Relaxed crystal structures

Ba3Si4C2 (Ibam), relaxed in r2SCAN:
{"group": "Ibam", "cell": {"a": 8.951, "b": 8.741, "c": 12.354}, "sites": [["Ba", "4a", 0, 0, 0.25], ["Ba", "8j", 0.1648, 0.6948, 0], ["Si", "16k", 0.0981, 0.5982, 0.3157], ["C", "8j", 0.0624, 0.0324, 0]]}

BaSiC (P2), relaxed in r2SCAN:
{"group": "P2", "cell": {"a": 8.863, "b": 11.966, "c": 8.944, "beta": 88.96}, "sites": [["Ba", "1a", 0, 0.25, 0], ["Ba", "1a", 0, 0.7435, 0], ["Ba", "1d", 0.5, 0.2586, 0.5], ["Ba", "1d", 0.5, 0.7508, 0.5], ["Ba", "2e", 0.6977, 0.0138, 0.165], ["Ba", "2e", 0.1913, -0.0102, 0.3368], ["Ba", "2e", 0.6749, 0.473, 0.8442], ["Ba", "2e", 0.2018, 0.4879, 0.669], ["C", "2e", 0.0409, 0.0005, 0.0565], ["C", "2e", 0.5218, 0.0086, 0.433], ["C", "2e", 0.045, 0.4968, 0.9453], ["C", "2e", 0.5383, 0.5077, 0.5583], ["C", "2e", 0.5891, 0.3198, 0.1843], ["C", "2e", 0.6841, 0.2652, 0.1078], ["Si", "2e", 0.5972, 0.6869, 0.0968], ["Si", "2e", 0.5972, 0.8222, 0.9007], ["Si", "2e", 0.0973, 0.8099, 0.5973], ["Si", "2e", 0.0974, 0.6745, 0.3997], ["Si", "2e", 0.0943, 0.1702, 0.596], ["Si", "2e", 0.0975, 0.3062, 0.4012]]}

BaSiC (F-43m), relaxed in r2SCAN:
{"group": "F-43m", "cell": {"a": 10.553}, "sites": [["Ba", "16e", 0.3694, 0.3694, 0.3694], ["C", "16e", 0.0978, 0.0978, 0.0978], ["Si", "16e", 0.9129, 0.9129, 0.9129]]}

Ba4Si4C3 (P21), relaxed in r2SCAN:
{"group": "P2_1", "cell": {"a": 6.949, "b": 9.046, "c": 9.15, "beta": 90.65}, "sites": [["Ba", "2a", 0.241, 0, 0.1301], ["Ba", "2a", 0.2481, 0.3907, 0.2896], ["Ba", "2a", 0.2509, 0.2323, 0.6971], ["Ba", "2a", 0.2565, 0.6456, 0.9312], ["Si", "2a", 0.0786, 0.6171, 0.5866], ["Si", "2a", 0.2508, 0.8487, 0.62], ["Si", "2a", 0.2504, 0.733, 0.3907], ["Si", "2a", 0.4262, 0.6188, 0.5881], ["C", "2a", 0.0649, 0.315, 0.9917], ["C", "2a", 0.255, 0.3243, 0.9886], ["C", "2a", 0.4441, 0.3397, 0.9847]]}

Sr4Si4C3 (P21), relaxed in r2SCAN:
{"group": "P2_1", "cell": {"a": 6.462, "b": 8.956, "c": 8.704, "beta": 92.95}, "sites": [["Sr", "2a", 0.2076, 0, 0.1436], ["Sr", "2a", 0.2357, 0.3953, 0.2911], ["Sr", "2a", 0.2503, 0.2331, 0.7102], ["Sr", "2a", 0.2838, 0.6814, 0.9299], ["Si", "2a", 0.0828, 0.6181, 0.5812], ["Si", "2a", 0.2567, 0.8614, 0.6014], ["Si", "2a", 0.2575, 0.7265, 0.3712], ["Si", "2a", 0.4543, 0.6286, 0.5879], ["C", "2a", 0.083, 0.2886, 0.0036], ["C", "2a", 0.272, 0.3469, 0.9925], ["C", "2a", 0.4589, 0.4045, 0.9799]]}

Si2CTe (P-421m), relaxed in r2SCAN:
{"group": "P-42_1m", "cell": {"a": 4.257, "c": 8.759}, "sites": [["C", "2a", 0, 0, 0], ["Si", "4e", 0.1995, 0.6995, 0.124], ["Te", "2c", 0, 0.5, 0.6655]]}
